Relaxed surfaces of OsCo3Ir2 (Amm2)

Miller indices refer to the conventional cell with roughly a = 4.2 Å, b = 7.9 Å, c = 4.5 Å. A slab's termination, or an adsorbate's site, needn't be the most stable one. Unless it was free, the lattice is the bulk crystal's, which may come from another functional.

A (100) slab (9 Co, 6 Ir and 3 Os atoms, net moment 17.7 μB), relaxed in r2SCAN with the first 9 atoms held:
18
Lattice="4.5378 0 0 -2.247 3.9424 0 0 0 24.8873" pbc="T T F"
Ir 3.02 0.009 5.968
Co 0.771 1.327 6.014
Ir -1.488 2.628 5.968
Os 0.008 0.014 8.018
Co 2.229 1.3 8.027
Co 0.026 2.58 8.027
Ir 3.016 0.001 10.143
Co 0.768 1.321 10.143
Ir -1.492 2.621 10.143
Os 0.01 0.017 12.255
Co 2.235 1.302 12.252
Co 0.025 2.586 12.252
Co 0.762 1.311 14.353
Ir 3.038 2.616 14.357
Ir 0.768 3.935 14.357
Co 2.229 1.292 16.415
Co 0.019 2.577 16.415
Os 2.283 3.929 16.418

A (100) slab with H2O added as an adsorbate (27 Co, 2 H, 18 Ir, 1 O and 9 Os atoms, net moment 53.3 μB), relaxed in r2SCAN with the first 27 atoms held:
57
Lattice="-6.7847 3.9424 0 -0.0439 -7.8848 0 0 0 24.8873" pbc="T T F"
Ir -1.532 -5.256 5.968
Ir -3.808 -3.934 5.968
Co -6.057 -2.615 6.014
Co -1.52 -2.615 6.014
Ir -3.779 -1.314 5.968
Ir -6.055 0.009 5.968
Ir -1.517 0.009 5.968
Co -3.767 1.327 6.014
Ir -6.026 2.628 5.968
Os -6.82 -3.928 8.018
Os -2.282 -3.928 8.018
Co -4.6 -2.643 8.027
Co -0.062 -2.643 8.027
Co -6.803 -1.363 8.027
Co -2.265 -1.363 8.027
Os -4.529 0.014 8.018
Co -2.309 1.3 8.027
Co -4.512 2.58 8.027
Ir -1.536 -5.264 10.143
Ir -3.813 -3.941 10.143
Co -6.061 -2.621 10.143
Co -1.523 -2.621 10.143
Ir -3.783 -1.322 10.143
Ir -6.06 0.001 10.143
Ir -1.522 0.001 10.143
Co -3.77 1.321 10.143
Ir -6.03 2.621 10.143
Os -4.525 0.021 12.25
Os -6.817 -3.923 12.266
Os -2.282 -3.925 12.255
Co -4.599 -2.644 12.255
Co -0.057 -2.634 12.254
Co -6.804 -1.362 12.254
Co -2.262 -1.353 12.254
Co -2.301 1.299 12.255
Co -4.516 2.588 12.256
Ir -3.794 -1.326 14.346
Ir -6.06 -0.007 14.346
Ir -1.546 -5.273 14.35
Ir -3.817 -3.954 14.354
Co -6.073 -2.643 14.384
Co -1.531 -2.634 14.351
Ir -1.518 -0.012 14.375
Co -3.779 1.307 14.352
Ir -6.042 2.618 14.378
Os -2.297 -3.971 16.425
Co -0.073 -2.685 16.405
Co -4.576 -2.64 16.408
Co -2.303 -1.397 16.398
Co -6.811 -1.331 16.397
Os -4.551 -0.028 16.416
Co -2.348 1.307 16.399
Co -4.494 2.557 16.406
Os -0.029 -0.032 16.482
O -0.086 -7.787 18.724
H -0.453 -6.907 18.891
H -0.736 -0.53 18.969

A (100) slab with NH3 added as an adsorbate (27 Co, 3 H, 18 Ir, 1 N and 9 Os atoms, net moment 53.3 μB), relaxed in r2SCAN with the first 27 atoms held:
58
Lattice="-6.7847 3.9424 0 -0.0439 -7.8848 0 0 0 24.8873" pbc="T T F"
Ir -1.532 -5.256 5.968
Ir -3.808 -3.934 5.968
Co -6.057 -2.615 6.014
Co -1.52 -2.615 6.014
Ir -3.779 -1.314 5.968
Ir -6.055 0.009 5.968
Ir -1.517 0.009 5.968
Co -3.767 1.327 6.014
Ir -6.026 2.628 5.968
Os -6.82 -3.928 8.018
Os -2.282 -3.928 8.018
Co -4.6 -2.643 8.027
Co -0.062 -2.643 8.027
Co -6.803 -1.363 8.027
Co -2.265 -1.363 8.027
Os -4.529 0.014 8.018
Co -2.309 1.3 8.027
Co -4.512 2.58 8.027
Ir -1.536 -5.264 10.143
Ir -3.813 -3.941 10.143
Co -6.061 -2.621 10.143
Co -1.523 -2.621 10.143
Ir -3.783 -1.322 10.143
Ir -6.06 0.001 10.143
Ir -1.522 0.001 10.143
Co -3.77 1.321 10.143
Ir -6.03 2.621 10.143
Os -6.817 -3.922 12.267
Os -2.281 -3.925 12.255
Co -4.599 -2.644 12.254
Co -0.056 -2.634 12.255
Co -6.804 -1.362 12.254
Co -2.261 -1.353 12.255
Os -4.526 0.021 12.25
Co -2.301 1.3 12.255
Co -4.516 2.587 12.255
Ir -3.792 -1.325 14.346
Ir -6.058 -0.008 14.346
Ir -1.545 -5.274 14.351
Ir -3.817 -3.954 14.351
Co -6.074 -2.644 14.386
Co -1.53 -2.634 14.351
Ir -1.518 -0.011 14.375
Co -3.779 1.306 14.353
Ir -6.043 2.618 14.375
Co -0.029 -5.277 16.4
Os -2.305 -3.967 16.423
Co -0.075 -2.686 16.399
Co -4.571 -2.638 16.4
Co -2.297 -1.396 16.4
Os -4.555 -0.03 16.421
Co -2.349 1.309 16.4
Co -4.484 2.55 16.4
Os -0.017 -0.029 16.504
N -6.805 -3.903 18.686
H -6.333 -3.075 19.031
H -0.929 0.035 19.034
H -6.28 3.16 19.033
